Relaxed crystal structures

Cu3VTe3Se (R3m), relaxed in r2SCAN:
{"group": "R3m", "cell": {"a": 10.343, "c": 6.804}, "sites": [["V", "3a", 0, 0, 0], ["Se", "3a", 0, 0, 0.3611], ["Te", "9b", 0.1307, -0.1307, -0.1423], ["Cu", "9b", 0.1211, -0.1211, 0.2243]]}

Cu3WAsSe3 (I-43m), no spin, relaxed in r2SCAN:
{"group": "I-43m", "cell": {"a": 11.199}, "sites": [["W", "8c", 0.2486, 0.2486, 0.2486], ["As", "8c", 0.1253, 0.1253, 0.1253], ["Se", "24g", 0.3742, 0.3742, 0.1262], ["Cu", "24g", 0.248, 0.248, 0.0011]]}

Cu3WAsSe3 (Cmc21), no spin, relaxed in r2SCAN:
{"group": "Cmc2_1", "cell": {"a": 7.909, "b": 7.931, "c": 11.196}, "sites": [["W", "4a", 0, 0.0013, 0], ["Cu", "4a", 0, 0.0047, 0.2484], ["Cu", "8b", 0.2478, 0.2494, 0.0007], ["As", "4a", 0, 0.2482, 0.1228], ["Se", "4a", 0, 0.7524, 0.1243], ["Se", "8b", 0.2489, -0.0015, 0.8752]]}

Cu3WAsSe3 (P2), no spin, relaxed in r2SCAN:
{"group": "P2", "cell": {"a": 5.598, "b": 5.601, "c": 11.195, "beta": 90.27}, "sites": [["W", "2e", 0.001, 0, 0.2492], ["Cu", "1a", 0, -0.0049, 0], ["Cu", "1b", 0, 0.0041, 0.5], ["Cu", "2e", 0.4966, -0.0013, 0.248], ["Cu", "2e", 0.001, 0.5035, 0.2484], ["As", "2e", 0.2454, 0.7525, 0.126], ["Se", "2e", 0.7506, 0.2485, 0.125], ["Se", "2e", 0.2492, 0.2513, 0.3739], ["Se", "2e", 0.7506, 0.7533, 0.3741]]}

Cu3WAsSe3 (Cmm2), no spin, relaxed in r2SCAN:
{"group": "Cmm2", "cell": {"a": 7.928, "b": 7.891, "c": 11.135}, "sites": [["W", "2a", 0, 0, 0], ["W", "2a", 0, 0, 0.4981], ["Cu", "2a", 0, 0, 0.2451], ["Cu", "2a", 0, 0, 0.7508], ["Cu", "4c", 0.25, 0.25, 0.0018], ["Cu", "4c", 0.25, 0.25, 0.4976], ["As", "4d", 0.2498, 0, 0.1241], ["Se", "4e", 0, 0.2526, 0.8736], ["Se", "4d", 0.2469, 0, 0.6235], ["Se", "4e", 0, 0.247, 0.3724]]}

Cu3MoAsSe3 (Cmc21), relaxed in r2SCAN:
{"group": "Cmc2_1", "cell": {"a": 7.881, "b": 7.921, "c": 11.168}, "sites": [["Mo", "4a", 0, 0.0007, 0], ["Cu", "4a", 0, 0.0034, 0.2485], ["Cu", "8b", 0.2489, 0.248, -0.0001], ["As", "4a", 0, 0.2469, 0.1222], ["Se", "4a", 0, 0.7513, 0.1249], ["Se", "8b", 0.2499, -0.0026, 0.8747]]}

Cu3MoAsSe3 (Pma2), relaxed in r2SCAN:
{"group": "Pma2", "cell": {"a": 7.869, "b": 15.85, "c": 5.588}, "sites": [["Mo", "2c", 0.25, 0.124, 0.0068], ["Mo", "2c", 0.25, 0.626, 0], ["Cu", "2a", 0, 0, 0.0112], ["Cu", "2b", 0, 0.5, 0.9933], ["Cu", "4d", 0.9989, 0.2501, 0.0021], ["Cu", "2c", 0.25, 0.1247, 0.5041], ["Cu", "2c", 0.25, 0.6255, 0.4959], ["As", "2c", 0.25, 0.0022, 0.2552], ["As", "2c", 0.25, 0.7482, 0.2467], ["Se", "2c", 0.25, 0.2496, 0.253], ["Se", "2c", 0.25, 0.5001, 0.2457], ["Se", "4d", -0.0004, 0.1243, 0.7564], ["Se", "4d", 0.0002, 0.6258, 0.7482]]}

Cu3MoAsSe3 (Cm), relaxed in r2SCAN:
{"group": "Cm", "cell": {"a": 7.886, "b": 7.864, "c": 6.848, "beta": 125.97}, "sites": [["Mo", "2a", 0, 0, 0], ["Cu", "4b", 0.2484, 0.2498, 0.0045], ["Cu", "2a", 0.2524, 0, 0.4911], ["As", "2a", 0.3751, 0, 0.2497], ["Se", "2a", 0.8787, 0, 0.2558], ["Se", "4b", 0.8675, 0.2476, 0.7502]]}

Cu3MoAsSe3 (Cmc21), relaxed in r2SCAN:
{"group": "Cmc2_1", "cell": {"a": 7.88, "b": 7.921, "c": 22.34}, "sites": [["Mo", "4a", 0, -0.0022, 0], ["Mo", "4a", 0, 0.0032, 0.25], ["Cu", "4a", 0, -0.0001, 0.1242], ["Cu", "4a", 0, 0.006, 0.3742], ["Cu", "8b", 0.2487, 0.2454, -0.0001], ["Cu", "8b", 0.2487, 0.2513, 0.2499], ["As", "4a", 0, 0.2438, 0.0612], ["As", "4a", 0, 0.2494, 0.3111], ["Se", "4a", 0, 0.7483, 0.0623], ["Se", "4a", 0, 0.7539, 0.3124], ["Se", "8b", 0.25, 0.9948, 0.9374], ["Se", "8b", 0.2499, 1.001, 0.1873]]}
